Relaxed structures: Lu on GaP(110)

The contact is strained to fit the semiconductor's face, in one or more orientations, and the learned potential PET-MAD chose the terminations. DFT then relaxed each cell, with the semiconductor's middle held.

A periodic cell with two interfaces (Ga68Lu73P71), relaxed in r2SCAN:
212
Lattice="-7.7075 5.45 0 -3.8537 -10.9 0 0.6189 5.2473 45.3883" pbc="T T T"
Ga -5.781 -8.175 0
P -7.707 -6.813 0
P -3.854 -6.812 0
Ga -9.634 -2.725 0
Ga -5.781 -2.725 0
Ga -1.927 -2.725 0
P -7.707 -1.363 0
P -3.854 -1.363 0
Ga -5.781 2.725 0
P -7.707 4.088 0
Ga -7.707 -5.45 1.927
Ga -3.854 -5.45 1.927
P -9.634 -4.088 1.927
P -5.781 -4.088 1.927
P -1.927 -4.088 1.927
Ga -7.707 0 1.927
Ga -3.854 0 1.927
P -5.781 1.362 1.927
P -1.927 1.363 1.927
Ga -7.707 5.45 1.927
Ga -5.781 -8.175 3.854
P -7.707 -6.813 3.854
P -3.854 -6.812 3.854
Ga -9.634 -2.725 3.854
Ga -5.781 -2.725 3.854
Ga -1.927 -2.725 3.854
P -7.707 -1.363 3.854
P -3.854 -1.363 3.854
Ga -5.781 2.725 3.854
P -7.708 4.088 3.854
Ga -7.797 -5.356 5.675
P -5.765 -4.153 5.669
P -1.932 -4.171 5.73
Ga -3.855 -5.522 5.787
Ga -7.675 -0.048 5.844
P -5.777 1.388 5.841
P -1.95 1.362 5.766
Ga -7.699 5.471 5.802
P -9.667 -3.983 5.86
Ga -3.868 -0.035 5.852
Ga -5.976 -8.132 7.643
Ga -5.849 -2.867 7.567
Ga -1.909 -2.82 7.591
P -7.74 -6.611 7.659
Ga -5.878 2.837 7.728
P -3.87 -6.856 7.776
P -3.834 -1.396 7.841
P -7.62 -1.275 7.827
P -7.823 4.176 7.773
Ga -9.398 -2.874 8.068
Ga -7.069 -4.465 9.052
Ga -3.786 -5.368 9.63
P -1.723 -3.984 9.648
Ga -2.951 1.306 9.599
Lu -5.712 -1.037 9.846
Lu -4.113 -8.725 9.855
P -5.352 1.628 9.961
Lu -1.68 -1.308 10.14
Lu -4.519 4.114 10.3
P -6.952 5.352 10.983
Lu -8.8 -3.655 11.194
P -10.352 -1.449 11.248
Ga -5.762 -4.862 11.266
P -6.031 -7.544 11.487
Ga -8.072 -0.901 11.65
P -3.811 -1.576 11.893
Lu -2.774 -4.192 12.123
Lu -3.591 1.167 12.465
Lu -6.907 1.52 12.48
Lu -6.124 -2.437 13.121
Lu -3.932 -7.736 13.441
Lu -7.083 -6.07 13.555
Lu -7.231 5.022 13.567
P -8.849 2.577 13.88
P -5.262 3.19 14.036
Ga -8.867 -3.903 14.105
Ga -8.744 -1.293 14.145
Ga -4.663 -4.839 14.19
P -5.412 0.093 14.273
P -1.764 1.072 14.411
Lu -3.169 -1.445 14.787
Lu -2.397 -4.752 15.884
Lu -3.946 1.715 16.021
Lu -7.252 2.654 16.039
Lu -6.271 -3.929 16.317
Lu -5.1 -6.98 16.44
Lu -6.795 -0.607 16.365
Lu -5.037 4.938 16.351
Lu -9.539 -2.647 16.541
Lu -0.545 0.491 16.692
Lu -1.723 -2.574 18.731
Lu -5.158 -1.715 18.893
Lu -4.399 -4.928 19.026
Lu -8.756 -0.464 19.009
Lu -5.982 1.62 18.963
Lu -3.268 3.838 18.985
Lu -3.723 -8.237 19.215
Lu -7.927 -3.8 19.204
Lu -2.639 0.6 19.155
Lu -6.666 4.844 19.234
Lu -3.323 -1.412 21.649
Lu -6.701 -0.367 21.631
Lu -2.462 -4.606 21.75
Lu -7.536 2.941 21.739
Lu -5.165 -6.843 21.828
Lu -0.518 0.767 21.846
Lu -4.062 1.971 21.756
Lu -5.928 -3.603 21.857
Lu -9.47 -2.427 21.858
Lu -4.76 5.182 21.887
Lu -2.627 0.458 24.25
Lu -6.038 1.515 24.315
Lu -1.84 -2.704 24.492
Lu -5.269 -1.707 24.493
Lu -4.322 -4.985 24.567
Lu -8.056 -3.803 24.623
Lu -8.711 -0.539 24.578
Lu 0.106 2.668 24.628
Lu -6.639 4.796 24.559
Lu -3.219 3.854 24.696
Lu -0.881 0.432 26.921
Lu -4.151 1.623 26.877
Lu -7.542 2.655 27.076
Lu -6.029 -3.983 27.161
Lu -3.428 -1.519 27.364
Lu -6.922 -0.608 27.431
Lu -2.568 -4.818 27.584
Lu -9.627 -3.029 27.637
Lu -4.912 4.707 27.654
Lu -1.47 3.769 27.909
P -5.345 -2.192 29
P -0.228 1.649 29.098
P -9.307 2.938 29.104
P -8.95 -1.012 29.244
Ga -5.628 2.359 29.169
Ga -2.941 5.647 29.667
Ga -5.302 0.001 29.92
Ga -4.332 -4.934 29.95
Lu -2.768 1.322 29.975
P -5.208 6.254 30.04
Lu -7.722 4.709 30.495
Lu -7.291 -2.515 30.704
Lu -8.051 1.061 30.716
P -1.847 3.761 30.902
Lu -3.53 -2.278 31.009
Lu -10.745 -2.057 30.982
Lu -4.521 3.927 31.392
P -2.265 -0.181 32.166
Ga -6.273 6.395 32.307
P -6.774 2.669 32.41
Ga -2.521 -4.566 32.664
P -5.657 -2.265 32.739
Lu -5.541 -5.03 32.839
Lu -5.102 0.404 32.884
Ga -7.695 -0.848 33.165
Lu -1.541 2.252 33.255
P -3.459 -6.603 33.737
Ga -9.159 -2.723 33.748
Ga -5.946 4.378 33.823
P -3.525 4.069 33.886
Lu -8.853 3.536 33.968
Ga -3.959 -2.659 34.281
Ga -7.132 -0.115 35.547
P -1.37 0.939 35.639
P -5.099 1.138 35.559
P -9.015 1.338 35.696
P -5.088 -4.206 35.782
Ga -3.382 -0.463 35.788
Ga -3.302 5.42 35.793
P -5.208 6.84 35.781
Ga -3.177 -5.565 35.893
Ga -6.998 5.287 35.868
P -7.095 -1.464 37.586
Ga -1.331 2.441 37.578
Ga -5.117 2.474 37.555
P -3.217 3.908 37.626
Ga -5.218 -2.878 37.739
Ga -9.019 2.517 37.72
P -7.048 3.846 37.711
P -7.112 9.302 37.697
P -3.252 -1.601 37.811
Ga -5.128 8.063 37.753
Ga -3.264 -5.652 39.608
P -5.193 -4.293 39.619
Ga -7.069 -0.193 39.58
Ga -3.242 -0.169 39.646
P -9.017 1.139 39.622
P -5.152 1.194 39.572
P -1.302 1.167 39.583
Ga -7.073 5.246 39.609
Ga -3.237 5.222 39.602
P -5.148 6.612 39.611
Ga -5.162 -2.928 41.535
P -7.089 -1.565 41.535
P -3.235 -1.565 41.535
Ga -9.015 2.522 41.535
Ga -5.162 2.522 41.535
Ga -1.308 2.522 41.535
P -7.089 3.885 41.535
P -3.235 3.885 41.535
Ga -5.162 7.972 41.535
P -7.089 9.335 41.535
Ga -3.235 -5.653 43.461
P -5.162 -4.29 43.461
Ga -7.089 -0.203 43.461
Ga -3.235 -0.203 43.461
P -9.015 1.16 43.461
P -5.162 1.16 43.461
P -1.308 1.16 43.461
Ga -7.089 5.247 43.461
Ga -3.235 5.247 43.461
P -5.162 6.61 43.461
